Relaxed structures from a DFT study of Te on Si's site at the quadruple Shockley stacking fault (4,4) on (0001) in SiC (P63mc)

They can include metastable forms and reference structures, such as a clean host or a free molecule. Learned potentials proposed many of the starting structures, and made any amorphous part.

A guest at one site (C144Si143Te), relaxed in r2SCAN:
288
Lattice="9.233 -5.3307 0 0 10.6614 0 0 0 30.2151" pbc="T T T"
Si 4.623 -2.662 0.016
Si 7.7 -2.662 0.015
Si 0.006 0.003 0.015
Si 3.085 0.003 0.015
Si 6.162 0.004 0.017
Si 1.546 2.668 0.015
Si 4.623 2.668 0.015
Si 7.7 2.668 0.015
Si 0.007 5.333 0.016
Si 3.085 5.333 0.017
Si 6.161 5.334 0.015
Si 1.545 7.998 0.015
C 4.621 -2.664 1.907
C 7.698 -2.664 1.907
C 0.004 0.001 1.907
C 3.082 0.002 1.907
C 6.159 0.002 1.908
C 1.543 2.667 1.907
C 4.621 2.667 1.907
C 7.698 2.667 1.907
C 0.004 5.332 1.907
C 3.082 5.332 1.908
C 6.159 5.332 1.907
C 1.543 7.997 1.907
Si 6.159 -3.553 2.53
Si 1.542 -0.887 2.529
Si 4.62 -0.887 2.53
Si 7.698 -0.887 2.53
Si 0.004 1.778 2.529
Si 3.081 1.778 2.53
Si 6.159 1.778 2.53
Si 1.543 4.443 2.53
Si 4.62 4.443 2.53
Si 7.698 4.443 2.529
Si 0.004 7.109 2.53
Si 3.081 7.109 2.53
C 6.157 -3.554 4.415
C 1.54 -0.889 4.415
C 4.618 -0.889 4.416
C 7.696 -0.889 4.416
C 0.001 1.777 4.415
C 3.079 1.777 4.415
C 6.157 1.777 4.416
C 1.54 4.442 4.416
C 4.618 4.442 4.416
C 7.696 4.442 4.415
C 0.001 7.107 4.415
C 3.079 7.107 4.416
Si 7.695 -4.443 5.045
Si 3.078 -1.777 5.045
Si 6.156 -1.777 5.045
Si 1.54 0.888 5.045
Si 4.617 0.888 5.045
Si 7.695 0.888 5.045
Si 0.001 3.553 5.045
Si 3.079 3.553 5.045
Si 6.156 3.554 5.045
Si 1.54 6.219 5.045
Si 4.617 6.219 5.045
Si 0.001 8.884 5.045
C 6.154 -1.779 6.937
C 9.231 -1.779 6.937
C 1.537 0.887 6.937
C 4.615 0.887 6.937
C 7.693 0.887 6.937
C 3.076 3.552 6.937
C 6.154 3.552 6.937
C 9.232 3.552 6.937
C 1.537 6.217 6.937
C 4.615 6.217 6.937
C 7.693 6.217 6.937
C 3.076 8.883 6.937
Si 9.231 -3.556 7.56
Si 4.614 -0.891 7.559
Si 7.692 -0.891 7.56
Si 3.076 1.775 7.56
Si 6.153 1.775 7.56
Si 9.231 1.775 7.56
Si 1.537 4.44 7.559
Si 4.615 4.44 7.56
Si 7.692 4.44 7.56
Si 3.076 7.105 7.56
Si 6.153 7.105 7.56
Si 1.537 9.771 7.56
C 9.229 -3.557 9.447
C 4.612 -0.892 9.445
C 7.689 -0.892 9.446
C 3.074 1.774 9.447
C 6.151 1.774 9.446
C 9.229 1.774 9.447
C 1.534 4.439 9.445
C 4.613 4.439 9.446
C 7.69 4.439 9.447
C 3.073 7.104 9.446
C 6.151 7.104 9.447
C 1.535 9.77 9.447
Si 7.689 -2.669 10.072
Si 3.073 -0.004 10.072
Si 6.149 -0.003 10.07
Si 9.228 -0.004 10.071
Si 1.534 2.662 10.072
Si 4.612 2.662 10.072
Si 7.689 2.662 10.072
Si 3.073 5.326 10.07
Si 6.151 5.327 10.072
Si 9.228 5.327 10.072
Si 1.534 7.992 10.072
Si 4.612 7.992 10.071
C 7.687 -2.669 11.959
C 3.071 -0.005 11.959
C 6.146 -0.004 11.955
C 9.226 -0.005 11.957
C 1.532 2.661 11.959
C 4.61 2.661 11.96
C 7.687 2.66 11.959
C 3.07 5.323 11.955
C 6.148 5.326 11.959
C 9.226 5.326 11.96
C 1.533 7.991 11.959
C 4.61 7.991 11.957
Si 6.147 -1.779 12.58
Si 9.226 -1.781 12.583
Si 1.533 0.884 12.582
Si 4.609 0.884 12.585
Si 7.684 0.882 12.579
Si 3.071 3.548 12.585
Si 6.148 3.549 12.585
Si 9.226 3.548 12.583
Si 1.533 6.212 12.58
Si 4.606 6.212 12.579
Si 7.687 6.215 12.583
Si 3.072 8.879 12.583
C 6.144 -1.778 14.465
C 9.225 -1.781 14.47
C 1.532 0.883 14.468
C 4.607 0.884 14.473
C 7.679 0.877 14.463
C 3.07 3.547 14.473
C 6.146 3.548 14.474
C 9.225 3.544 14.472
C 1.533 6.208 14.465
C 4.6 6.211 14.463
C 7.682 6.216 14.472
C 3.071 8.878 14.47
Si 9.228 -3.557 15.094
Si 4.607 -0.892 15.105
Si 7.683 -0.897 15.102
Si 3.069 1.771 15.105
Si 6.147 1.769 15.104
Si 9.222 1.754 15.084
Si 1.532 4.434 15.105
Si 4.607 4.437 15.104
Si 7.685 4.436 15.099
Si 3.066 7.101 15.102
Si 6.13 7.108 15.084
Si 1.535 9.768 15.094
C 9.227 -3.554 16.987
C 4.604 -0.889 16.998
C 7.682 -0.9 16.997
C 9.219 1.736 16.963
C 3.066 1.769 17.002
C 6.147 1.77 16.999
C 1.533 4.43 16.998
C 4.607 4.437 16.999
C 7.692 4.44 17
C 3.062 7.101 16.997
C 6.114 7.115 16.963
C 1.536 9.767 16.987
Si 7.66 -4.409 17.548
Si 0.012 8.837 17.548
Si 6.139 -1.778 17.624
Si 9.223 -1.781 17.626
Si 1.525 0.879 17.616
Si 4.606 0.886 17.63
Si 7.681 0.873 17.625
Si 3.071 3.545 17.63
Si 6.145 3.547 17.623
Si 1.53 6.204 17.624
Si 4.598 6.214 17.625
Si 3.07 8.877 17.626
C 7.52 -4.264 19.388
C 0.068 8.644 19.388
C 9.232 -1.772 19.516
C 6.124 -1.749 19.517
C 1.555 0.897 19.513
C 4.606 0.892 19.52
C 7.68 0.867 19.517
C 3.077 3.541 19.52
C 6.152 3.551 19.504
C 1.548 6.176 19.517
C 4.592 6.216 19.517
C 3.082 8.88 19.516
Si 7.668 -2.584 20.138
Si 4.614 2.663 20.146
Si 1.597 7.931 20.138
Si 3.084 -0.012 20.16
Si 6.137 0.008 20.151
Si 7.678 2.643 20.152
Si 1.532 2.676 20.16
Si 0 5.329 20.152
Si 3.076 5.309 20.151
Si 6.129 5.327 20.152
Si 4.615 7.995 20.152
Te 8.968 5.177 20.261
C 4.627 -2.659 22.04
C 7.709 -2.66 22.037
C 3.099 0.004 22.047
C 6.165 0.006 22.041
C 1.554 2.68 22.047
C 4.631 2.673 22.04
C 7.716 2.661 22.046
C 0.011 5.336 22.04
C 3.089 5.335 22.041
C 6.163 5.35 22.046
C 1.551 8.005 22.037
C 0.084 0.048 22.314
Si 6.162 -3.545 22.675
Si 1.611 -0.895 22.738
Si 4.636 -0.885 22.671
Si 7.705 -0.874 22.673
Si 0.031 1.841 22.738
Si 3.09 1.783 22.673
Si 6.17 1.78 22.674
Si 7.689 4.438 22.687
Si 1.552 4.456 22.671
Si 4.627 4.452 22.674
Si 0.012 7.108 22.675
Si 3.096 7.109 22.673
C 6.168 -3.547 24.563
C 1.568 -0.899 24.605
C 4.63 -0.886 24.562
C 7.705 -0.879 24.561
C 0.006 1.807 24.605
C 3.087 1.781 24.561
C 6.163 1.784 24.562
C 4.627 4.444 24.562
C 7.697 4.443 24.581
C 1.549 4.451 24.562
C 0.014 7.114 24.563
C 3.092 7.111 24.561
Si 7.701 -4.435 25.204
Si 3.102 -1.782 25.215
Si 6.17 -1.771 25.195
Si 1.55 0.894 25.203
Si 4.627 0.893 25.194
Si 7.704 0.897 25.191
Si 0.008 3.576 25.215
Si 3.087 3.559 25.194
Si 6.162 3.557 25.203
Si 1.552 6.227 25.195
Si 4.63 6.221 25.191
Si 0.011 8.886 25.204
C 7.703 -4.438 27.095
C 3.095 -1.777 27.101
C 6.167 -1.772 27.089
C 1.549 0.893 27.094
C 4.625 0.891 27.088
C 7.703 0.895 27.087
C 0.01 3.567 27.101
C 3.085 3.558 27.088
C 6.161 3.556 27.094
C 1.55 6.225 27.089
C 4.627 6.222 27.087
C 0.009 8.888 27.095
Si 6.164 -3.549 27.713
Si 1.55 -0.886 27.715
Si 4.629 -0.884 27.717
Si 7.702 -0.88 27.717
Si 0.009 1.784 27.715
Si 3.087 1.781 27.713
Si 6.163 1.78 27.713
Si 1.549 4.45 27.717
Si 4.624 4.446 27.713
Si 7.702 4.446 27.715
Si 0.009 7.112 27.713
Si 3.09 7.109 27.717
C 6.161 -3.55 29.6
C 1.546 -0.886 29.6
C 4.625 -0.885 29.602
C 7.7 -0.884 29.602
C 0.007 1.781 29.6
C 3.085 1.78 29.599
C 6.162 1.779 29.6
C 1.547 4.446 29.602
C 4.623 4.446 29.6
C 7.701 4.445 29.601
C 0.007 7.11 29.6
C 3.085 7.109 29.602

A guest at one site (C144Si143Te), relaxed in r2SCAN:
288
Lattice="9.233 -5.3307 0 0 10.6614 0 0 0 30.2151" pbc="T T T"
Si 4.623 -2.664 0.013
Si 7.7 -2.663 0.012
Si 0.007 0.002 0.012
Si 3.085 0.002 0.012
Si 6.162 0.002 0.014
Si 1.546 2.667 0.012
Si 4.623 2.667 0.012
Si 7.701 2.667 0.012
Si 0.007 5.332 0.013
Si 3.084 5.332 0.014
Si 6.162 5.332 0.012
Si 1.545 7.997 0.012
C 4.621 -2.665 1.906
C 7.699 -2.665 1.905
C 0.005 0.001 1.905
C 3.082 0.001 1.905
C 6.16 0.001 1.906
C 1.544 2.666 1.905
C 4.621 2.666 1.906
C 7.699 2.666 1.905
C 0.005 5.331 1.906
C 3.083 5.331 1.906
C 6.16 5.331 1.905
C 1.544 7.997 1.905
Si 6.16 -3.553 2.528
Si 1.543 -0.888 2.528
Si 4.621 -0.888 2.528
Si 7.699 -0.888 2.528
Si 0.005 1.777 2.528
Si 3.082 1.777 2.528
Si 6.16 1.777 2.528
Si 1.543 4.443 2.528
Si 4.621 4.443 2.528
Si 7.699 4.443 2.528
Si 0.005 7.108 2.528
Si 3.082 7.108 2.528
C 6.158 -3.554 4.415
C 1.542 -0.889 4.415
C 4.619 -0.889 4.415
C 7.697 -0.889 4.415
C 0.003 1.776 4.415
C 3.081 1.776 4.415
C 6.158 1.777 4.415
C 1.542 4.442 4.415
C 4.62 4.442 4.415
C 7.697 4.442 4.415
C 0.003 7.107 4.415
C 3.081 7.107 4.415
Si 7.697 -4.443 5.045
Si 3.08 -1.777 5.045
Si 6.158 -1.778 5.045
Si 1.541 0.888 5.045
Si 4.619 0.888 5.045
Si 7.697 0.888 5.045
Si 0.003 3.553 5.045
Si 3.08 3.553 5.045
Si 6.158 3.553 5.045
Si 1.541 6.218 5.045
Si 4.619 6.219 5.045
Si 0.003 8.884 5.045
C 6.156 -1.779 6.938
C 1.54 0.887 6.938
C 4.617 0.887 6.938
C 7.695 0.887 6.938
C 0.001 3.552 6.938
C 3.079 3.552 6.938
C 6.156 3.552 6.938
C 1.54 6.217 6.938
C 4.617 6.218 6.938
C 7.695 6.217 6.938
C 0.001 8.883 6.938
C 3.078 8.883 6.938
Si 4.617 -0.89 7.561
Si 7.695 -0.89 7.561
Si 0 1.775 7.562
Si 3.078 1.775 7.561
Si 6.156 1.775 7.561
Si 1.539 4.44 7.561
Si 4.617 4.44 7.561
Si 7.695 4.44 7.562
Si 0.001 7.106 7.561
Si 3.078 7.106 7.561
Si 6.156 7.106 7.561
Si 1.539 9.771 7.562
C 9.232 -3.557 9.45
C 4.615 -0.891 9.449
C 7.693 -0.891 9.449
C 3.076 1.774 9.449
C 6.154 1.774 9.449
C 9.232 1.774 9.449
C 1.538 4.439 9.449
C 4.616 4.439 9.449
C 7.693 4.439 9.449
C 3.076 7.105 9.449
C 6.154 7.105 9.449
C 1.538 9.77 9.45
Si 7.692 -2.668 10.074
Si 3.076 -0.003 10.074
Si 6.154 -0.003 10.072
Si 9.231 -0.003 10.074
Si 1.537 2.662 10.074
Si 4.615 2.662 10.074
Si 7.693 2.662 10.074
Si 3.076 5.328 10.072
Si 6.154 5.328 10.074
Si 9.231 5.328 10.075
Si 1.537 7.993 10.074
Si 4.615 7.993 10.074
C 7.691 -2.669 11.963
C 3.074 -0.004 11.963
C 6.152 -0.004 11.96
C 9.23 -0.005 11.962
C 1.535 2.661 11.963
C 4.613 2.661 11.962
C 7.691 2.661 11.963
C 3.074 5.326 11.96
C 6.152 5.327 11.963
C 9.23 5.327 11.964
C 1.536 7.992 11.963
C 4.613 7.992 11.962
Si 6.151 -1.78 12.585
Si 9.229 -1.781 12.587
Si 1.536 0.885 12.586
Si 4.614 0.884 12.585
Si 7.689 0.883 12.584
Si 6.151 3.549 12.586
Si 9.229 3.549 12.586
Si 3.074 3.551 12.585
Si 1.536 6.213 12.585
Si 4.611 6.215 12.584
Si 7.69 6.215 12.586
Si 3.074 8.88 12.587
C 6.148 -1.779 14.473
C 9.228 -1.782 14.477
C 1.536 0.884 14.478
C 4.614 0.883 14.473
C 7.687 0.88 14.472
C 6.149 3.548 14.476
C 9.227 3.546 14.477
C 3.074 3.551 14.473
C 1.535 6.211 14.473
C 4.608 6.214 14.472
C 7.687 6.215 14.477
C 3.072 8.879 14.477
Si 9.227 -3.557 15.101
Si 4.61 -0.892 15.108
Si 7.687 -0.896 15.108
Si 3.08 1.776 15.098
Si 6.151 1.77 15.108
Si 9.227 1.761 15.096
Si 1.534 4.435 15.108
Si 4.61 4.439 15.108
Si 7.685 4.435 15.099
Si 3.07 7.101 15.108
Si 6.14 7.107 15.096
Si 1.535 9.766 15.101
C 9.224 -3.562 17.005
C 4.605 -0.893 17.003
C 7.683 -0.9 17.002
C 9.223 1.75 16.987
C 3.085 1.779 16.991
C 6.15 1.769 17.002
C 1.531 4.431 17.003
C 4.609 4.439 17.002
C 7.682 4.433 17
C 3.064 7.1 17.002
C 6.129 7.109 16.987
C 1.529 9.766 17.005
Si 6.142 -1.779 17.63
Si 9.224 -1.78 17.633
Si 1.555 0.896 17.573
Si 4.617 0.882 17.632
Si 7.683 0.873 17.631
Si 6.14 3.543 17.632
Si 9.222 3.519 17.567
Si 3.074 3.554 17.632
Si 1.532 6.205 17.63
Si 4.6 6.213 17.631
Si 7.661 6.223 17.567
Si 3.073 8.875 17.633
C 6.133 -1.774 19.517
C 9.227 -1.787 19.52
C 4.632 0.889 19.519
C 7.684 0.861 19.518
C 1.681 0.968 19.473
C 9.216 3.388 19.461
C 6.147 3.547 19.518
C 3.087 3.564 19.519
C 1.532 6.195 19.517
C 4.59 6.221 19.518
C 7.544 6.284 19.461
C 3.068 8.881 19.52
Si 7.669 -2.61 20.164
Si 3.143 -0.019 20.169
Si 6.151 -0.008 20.158
Si 9.227 -0.007 20.159
Si 7.639 2.61 20.164
Si 1.557 2.728 20.169
Si 4.61 2.66 20.157
Si 3.071 5.328 20.158
Si 6.082 5.307 20.164
Te 9.229 5.326 20.161
Si 1.576 7.943 20.164
Si 4.609 7.991 20.159
C 7.693 -2.668 22.043
C 3.083 0 22.046
C 6.156 -0.003 22.042
C 1.543 2.667 22.046
C 4.617 2.663 22.042
C 7.694 2.661 22.042
C 0 5.329 22.042
C 3.077 5.33 22.042
C 6.153 5.33 22.042
C 1.537 7.993 22.043
C 4.617 7.993 22.042
C 0.006 0.002 22.213
Si 1.591 -0.916 22.715
Si 4.628 -0.893 22.675
Si 7.695 -0.882 22.675
Si 0.004 1.832 22.715
Si 3.084 1.778 22.677
Si 6.151 1.77 22.674
Si 4.61 4.439 22.674
Si 7.65 4.414 22.711
Si 1.542 4.451 22.675
Si 0 7.101 22.675
Si 3.086 7.101 22.675
Si 6.152 7.108 22.675
C 6.162 -3.552 24.56
C 1.554 -0.891 24.581
C 4.625 -0.888 24.561
C 7.701 -0.886 24.561
C 0.007 1.788 24.581
C 3.084 1.779 24.561
C 6.16 1.779 24.56
C 1.545 4.446 24.561
C 4.622 4.443 24.56
C 7.695 4.441 24.578
C 0.007 7.11 24.56
C 3.085 7.109 24.561
Si 7.697 -4.437 25.198
Si 3.094 -1.78 25.202
Si 6.164 -1.775 25.191
Si 1.551 0.893 25.198
Si 4.623 0.889 25.191
Si 7.7 0.891 25.19
Si 0.007 3.567 25.202
Si 3.084 3.556 25.191
Si 6.154 3.551 25.2
Si 1.547 6.223 25.191
Si 4.624 6.22 25.19
Si 0.008 8.881 25.198
C 7.703 -4.439 27.088
C 3.09 -1.775 27.091
C 6.166 -1.774 27.086
C 1.549 0.892 27.089
C 4.626 0.891 27.085
C 7.703 0.892 27.085
C 0.009 3.561 27.091
C 3.086 3.557 27.085
C 6.162 3.556 27.09
C 1.549 6.223 27.086
C 4.626 6.222 27.085
C 0.009 8.887 27.088
Si 6.163 -3.55 27.71
Si 1.549 -0.886 27.711
Si 4.627 -0.886 27.711
Si 7.702 -0.884 27.711
Si 0.009 1.781 27.711
Si 3.087 1.78 27.71
Si 6.164 1.779 27.71
Si 1.549 4.447 27.711
Si 4.624 4.445 27.71
Si 7.702 4.445 27.711
Si 0.009 7.11 27.71
Si 3.087 7.109 27.711
C 6.162 -3.552 29.597
C 1.546 -0.887 29.598
C 4.624 -0.886 29.598
C 7.7 -0.886 29.598
C 0.007 1.779 29.598
C 3.085 1.779 29.597
C 6.162 1.778 29.598
C 1.546 4.445 29.598
C 4.623 4.444 29.598
C 7.701 4.444 29.598
C 0.007 7.109 29.597
C 3.085 7.109 29.598

A guest at one site (C144Si143Te), relaxed in r2SCAN:
288
Lattice="9.233 -5.3307 0 0 10.6614 0 0 0 30.2151" pbc="T T T"
Si 9.228 -5.328 0.014
Si 4.611 -2.663 0.014
Si 7.689 -2.662 0.014
Si 3.073 0.003 0.014
Si 6.15 0.002 0.016
Si 9.228 0.003 0.015
Si 1.534 2.668 0.014
Si 4.611 2.668 0.015
Si 7.689 2.667 0.014
Si 3.073 5.334 0.016
Si 6.15 5.334 0.014
Si 1.534 7.998 0.014
C 9.23 -5.329 1.905
C 4.614 -2.664 1.906
C 7.691 -2.664 1.906
C 3.075 0.001 1.906
C 6.152 0.001 1.907
C 9.23 0.001 1.906
C 1.536 2.667 1.906
C 4.614 2.667 1.906
C 7.692 2.666 1.906
C 3.075 5.332 1.907
C 6.153 5.332 1.906
C 1.536 7.997 1.906
Si 6.153 -3.553 2.528
Si 9.231 -3.553 2.528
Si 1.537 -0.887 2.528
Si 4.614 -0.887 2.529
Si 7.692 -0.888 2.529
Si 3.075 1.778 2.529
Si 6.153 1.778 2.529
Si 9.231 1.778 2.529
Si 1.537 4.443 2.529
Si 4.614 4.443 2.529
Si 7.692 4.443 2.528
Si 3.075 7.109 2.529
C 6.155 -3.554 4.414
C 1.539 -0.889 4.414
C 4.616 -0.889 4.415
C 7.694 -0.889 4.415
C 0 1.776 4.414
C 3.078 1.776 4.414
C 6.155 1.777 4.414
C 1.539 4.442 4.414
C 4.617 4.442 4.415
C 7.694 4.442 4.414
C 0 7.107 4.414
C 3.078 7.107 4.415
Si 7.695 -4.443 5.044
Si 3.078 -1.777 5.044
Si 6.156 -1.778 5.044
Si 1.539 0.888 5.044
Si 4.617 0.888 5.044
Si 7.695 0.888 5.044
Si 0.001 3.553 5.044
Si 3.078 3.553 5.044
Si 6.156 3.553 5.044
Si 1.539 6.219 5.044
Si 4.617 6.219 5.044
Si 0 8.884 5.044
C 7.697 -4.444 6.936
C 3.08 -1.779 6.936
C 6.158 -1.779 6.936
C 1.542 0.886 6.936
C 4.619 0.886 6.936
C 7.697 0.886 6.936
C 0.003 3.551 6.936
C 3.081 3.552 6.936
C 6.159 3.552 6.936
C 1.542 6.217 6.936
C 4.619 6.217 6.936
C 0.003 8.883 6.936
Si 6.158 -3.556 7.559
Si 1.542 -0.891 7.559
Si 4.619 -0.891 7.559
Si 7.698 -0.891 7.558
Si 0.003 1.775 7.559
Si 3.081 1.775 7.559
Si 6.159 1.775 7.559
Si 1.542 4.44 7.559
Si 4.62 4.44 7.558
Si 7.697 4.44 7.559
Si 0.003 7.105 7.559
Si 3.081 7.106 7.559
C 6.161 -3.557 9.446
C 1.544 -0.892 9.446
C 4.622 -0.892 9.445
C 7.7 -0.892 9.444
C 0.005 1.773 9.446
C 3.083 1.773 9.445
C 6.161 1.773 9.445
C 1.545 4.439 9.445
C 4.623 4.438 9.444
C 7.7 4.439 9.446
C 0.006 7.104 9.445
C 3.083 7.105 9.445
Si 4.622 -2.669 10.071
Si 7.7 -2.669 10.071
Si 0.006 -0.004 10.071
Si 3.083 -0.004 10.071
Si 6.162 -0.005 10.068
Si 1.545 2.662 10.071
Si 4.623 2.661 10.069
Si 7.7 2.661 10.071
Si 0.006 5.327 10.069
Si 3.085 5.327 10.068
Si 6.161 5.327 10.071
Si 1.545 7.992 10.071
C 4.624 -2.67 11.959
C 7.702 -2.67 11.958
C 0.008 -0.005 11.959
C 3.086 -0.005 11.958
C 6.164 -0.007 11.953
C 1.547 2.661 11.958
C 4.625 2.66 11.956
C 7.702 2.66 11.958
C 0.008 5.326 11.956
C 3.088 5.326 11.953
C 6.163 5.325 11.958
C 1.547 7.991 11.958
Si 7.701 -4.447 12.581
Si 3.086 -1.782 12.584
Si 6.163 -1.783 12.584
Si 1.548 0.884 12.582
Si 4.628 0.881 12.578
Si 7.701 0.881 12.579
Si 0.008 3.55 12.582
Si 6.162 3.548 12.582
Si 3.087 3.551 12.579
Si 1.55 6.212 12.578
Si 4.625 6.214 12.584
Si 0.008 8.878 12.582
C 7.702 -4.447 14.466
C 3.088 -1.783 14.473
C 6.164 -1.784 14.472
C 1.552 0.885 14.471
C 4.634 0.88 14.461
C 7.701 0.877 14.463
C 0.009 3.549 14.469
C 6.163 3.547 14.469
C 3.09 3.552 14.463
C 1.555 6.208 14.461
C 4.627 6.214 14.472
C 0.009 8.874 14.471
Si 6.165 -3.56 15.104
Si 1.549 -0.895 15.097
Si 4.628 -0.894 15.103
Si 7.702 -0.897 15.103
Si 0.006 1.774 15.093
Si 3.104 1.777 15.083
Si 6.168 1.77 15.101
Si 1.551 4.434 15.101
Si 4.627 4.439 15.103
Si 7.7 4.438 15.093
Si 0.013 7.084 15.083
Si 3.087 7.1 15.103
C 6.168 -3.562 17
C 1.542 -0.891 16.998
C 4.627 -0.893 16.997
C 7.701 -0.9 16.997
C 0.007 1.776 16.986
C 3.12 1.784 16.962
C 6.172 1.77 16.996
C 1.552 4.43 16.996
C 4.63 4.442 16.997
C 7.698 4.436 16.986
C 0.015 7.067 16.962
C 3.087 7.1 16.997
Si 1.574 0.921 17.546
Si 9.222 3.506 17.546
Si 7.709 -4.451 17.615
Si 3.089 -1.784 17.621
Si 6.163 -1.786 17.629
Si 4.636 0.883 17.624
Si 7.704 0.873 17.622
Si 0.011 3.549 17.625
Si 6.164 3.546 17.624
Si 3.095 3.552 17.623
Si 1.553 6.204 17.624
Si 4.628 6.216 17.629
C 1.713 1.065 19.386
C 9.166 3.314 19.386
C 7.679 -4.434 19.512
C 3.083 -1.78 19.503
C 6.158 -1.79 19.519
C 7.687 0.846 19.516
C 4.642 0.885 19.516
C 6.152 3.549 19.515
C 0.002 3.558 19.515
C 3.11 3.581 19.516
C 1.554 6.198 19.516
C 4.629 6.223 19.519
Si 4.62 -2.668 20.144
Si 6.158 -0.021 20.15
Si 7.637 2.601 20.137
Si 1.565 2.746 20.136
Si 7.702 -2.656 20.159
Si 3.105 -0.005 20.151
Si 4.619 2.664 20.15
Si 0.002 5.328 20.15
Si 3.097 5.338 20.15
Si 6.151 5.319 20.159
Si 1.557 7.975 20.151
Te 0.27 -0.157 20.262
C 4.604 -2.658 22.039
C 7.68 -2.65 22.046
C 3.072 0.019 22.045
C 6.146 0.004 22.04
C 9.223 0.005 22.039
C 1.525 2.67 22.036
C 4.607 2.671 22.039
C 7.684 2.674 22.036
C 3.069 5.336 22.04
C 6.135 5.335 22.046
C 1.519 7.991 22.045
C 9.15 -5.283 22.313
Si 6.144 -3.547 22.673
Si 9.203 -3.49 22.737
Si 1.545 -0.892 22.685
Si 4.607 -0.879 22.673
Si 7.682 -0.875 22.67
Si 3.072 1.785 22.674
Si 6.139 1.778 22.671
Si 9.223 1.777 22.674
Si 4.598 4.445 22.67
Si 7.623 4.436 22.737
Si 1.53 4.456 22.671
Si 3.064 7.11 22.673
C 6.148 -3.55 24.56
C 9.228 -3.524 24.604
C 1.538 -0.888 24.579
C 4.607 -0.886 24.561
C 7.686 -0.88 24.561
C 3.066 1.784 24.562
C 6.142 1.78 24.56
C 9.221 1.783 24.562
C 4.605 4.445 24.561
C 7.666 4.431 24.604
C 1.53 4.452 24.56
C 3.071 7.114 24.561
Si 7.684 -4.437 25.202
Si 3.073 -1.774 25.202
Si 6.147 -1.772 25.193
Si 9.226 -1.755 25.214
Si 1.533 0.895 25.203
Si 4.605 0.89 25.19
Si 7.683 0.896 25.194
Si 6.133 3.548 25.214
Si 3.065 3.56 25.194
Si 9.224 3.555 25.203
Si 1.531 6.228 25.19
Si 4.608 6.223 25.193
C 7.686 -4.438 27.093
C 3.073 -1.775 27.093
C 6.149 -1.773 27.087
C 9.225 -1.763 27.1
C 1.532 0.893 27.094
C 4.608 0.891 27.086
C 7.685 0.894 27.088
C 3.067 3.559 27.088
C 6.139 3.554 27.1
C 9.226 3.557 27.094
C 1.532 6.225 27.086
C 4.61 6.222 27.087
Si 6.148 -3.55 27.712
Si 9.226 -3.547 27.714
Si 1.533 -0.885 27.714
Si 4.61 -0.885 27.712
Si 7.685 -0.881 27.716
Si 3.07 1.781 27.712
Si 6.145 1.778 27.716
Si 9.225 1.781 27.712
Si 4.605 4.446 27.716
Si 7.685 4.445 27.714
Si 1.532 4.45 27.716
Si 3.072 7.111 27.712
C 6.149 -3.551 29.598
C 9.228 -3.55 29.599
C 1.534 -0.886 29.6
C 4.612 -0.885 29.599
C 7.687 -0.885 29.601
C 3.073 1.78 29.599
C 6.149 1.778 29.601
C 9.228 1.779 29.599
C 1.535 4.446 29.601
C 4.609 4.446 29.601
C 7.688 4.445 29.599
C 3.072 7.11 29.599
